Relaxed crystal structures

Ce2Co3Al (R-3m), relaxed in r2SCAN:
{"group": "R-3m", "cell": {"a": 5.408, "c": 11.167}, "sites": [["Ce", "6c", 0, 0, 0.3653], ["Co", "9d", 0.5, 0, 0.5], ["Al", "3a", 0, 0, 0]]}

Ce2Co3AlH6 (R-3m), no spin, relaxed in r2SCAN:
{"group": "R-3m", "cell": {"a": 5.674, "c": 12.734}, "sites": [["Ce", "6c", 0, 0, 0.3647], ["Co", "9d", 0.5, 0, 0.5], ["Al", "3a", 0, 0, 0], ["H", "18h", 0.1349, 0.8651, 0.2117]]}

CeCo4Al (Cmmm), relaxed in r2SCAN:
{"group": "Cmmm", "cell": {"a": 5.001, "b": 8.842, "c": 3.99}, "sites": [["Ce", "2a", 0, 0, 0], ["Co", "4i", 0, 0.3059, 0], ["Co", "4f", 0.25, 0.25, 0.5], ["Al", "2c", 0.5, 0, 0.5]]}

Zr2Co3Al (R-3m), relaxed in r2SCAN:
{"group": "R-3m", "cell": {"a": 4.951, "c": 12.553}, "sites": [["Zr", "6c", 0, 0, 0.3828], ["Co", "9d", 0.5, 0, 0.5], ["Al", "3a", 0, 0, 0]]}

Zr2Co3Al (R-3m), no spin, relaxed in r2SCAN:
{"group": "R-3m", "cell": {"a": 5.044, "c": 11.575}, "sites": [["Zr", "6c", 0, 0, 0.3759], ["Co", "9d", 0.5, 0, 0.5], ["Al", "3a", 0, 0, 0]]}

U2Co3Al (R-3m), relaxed in r2SCAN:
{"group": "R-3m", "cell": {"a": 5.219, "c": 11.16}, "sites": [["U", "6c", 0, 0, 0.3833], ["Co", "9d", 0.5, 0, 0.5], ["Al", "3a", 0, 0, 0]]}

U4Co4GaAl (P4/m), relaxed in r2SCAN:
{"group": "P4/m", "cell": {"a": 6.912, "c": 3.588}, "sites": [["U", "4k", 0.1678, 0.667, 0.5], ["Co", "4j", 0.3576, 0.8592, 0], ["Al", "1a", 0, 0, 0], ["Ga", "1c", 0.5, 0.5, 0]]}

Hf2Co2Al (P4/mbm), relaxed in r2SCAN:
{"group": "P4/mbm", "cell": {"a": 6.975, "c": 3.28}, "sites": [["Hf", "4h", 0.1768, 0.6768, 0.5], ["Co", "4g", 0.3795, 0.8795, 0], ["Al", "2a", 0, 0, 0]]}

U2Co2Al (Immm), relaxed in r2SCAN:
{"group": "Immm", "cell": {"a": 4.363, "b": 5.419, "c": 7.156}, "sites": [["U", "4i", 0, 0, 0.306], ["Co", "4g", 0, 0.2495, 0], ["Al", "2b", 0, 0.5, 0.5]]}

U4Co4AlGe (P-4), relaxed in r2SCAN:
{"group": "P-4", "cell": {"a": 6.862, "c": 3.711}, "sites": [["U", "4h", 0.1907, 0.3129, 0.4903], ["Co", "4h", 0.1281, 0.6318, 0.8939], ["Al", "1a", 0, 0, 0], ["Ge", "1c", 0.5, 0.5, 0]]}

U4Co4ZnAl (P4/m), relaxed in r2SCAN:
{"group": "P4/m", "cell": {"a": 6.934, "c": 3.561}, "sites": [["U", "4k", 0.1662, 0.668, 0.5], ["Co", "4j", 0.3567, 0.861, 0], ["Al", "1a", 0, 0, 0], ["Zn", "1c", 0.5, 0.5, 0]]}

U4Co4GaAl (P4/m), relaxed in PBEsol:
{"group": "P4/m", "cell": {"a": 6.999, "c": 3.333}, "sites": [["U", "4k", 0.1732, 0.6714, 0.5], ["Co", "4j", 0.3625, 0.8655, 0], ["Al", "1a", 0, 0, 0], ["Ga", "1c", 0.5, 0.5, 0]]}

U4Co4GaAl (Pmmm), relaxed in r2SCAN:
{"group": "Pmmm", "cell": {"a": 4.365, "b": 5.415, "c": 7.145}, "sites": [["U", "2q", 0, 0, 0.3054], ["U", "2t", 0.5, 0.5, 0.1933], ["Co", "2m", 0, 0.2523, 0], ["Co", "2p", 0.5, 0.2511, 0.5], ["Al", "1g", 0, 0.5, 0.5], ["Ga", "1b", 0.5, 0, 0]]}

U4Co4GaAl (P2/m), relaxed in r2SCAN:
{"group": "P2/m", "cell": {"a": 5.685, "b": 3.981, "c": 6.898, "beta": 90.02}, "sites": [["U", "2m", 0.3758, 0, 0.3327], ["U", "2n", 0.3761, 0.5, 0.834], ["Co", "2m", 0.123, 0, 0.6656], ["Co", "2n", 0.1227, 0.5, 0.168], ["Ga", "1a", 0, 0, 0], ["Al", "1f", 0, 0.5, 0.5]]}
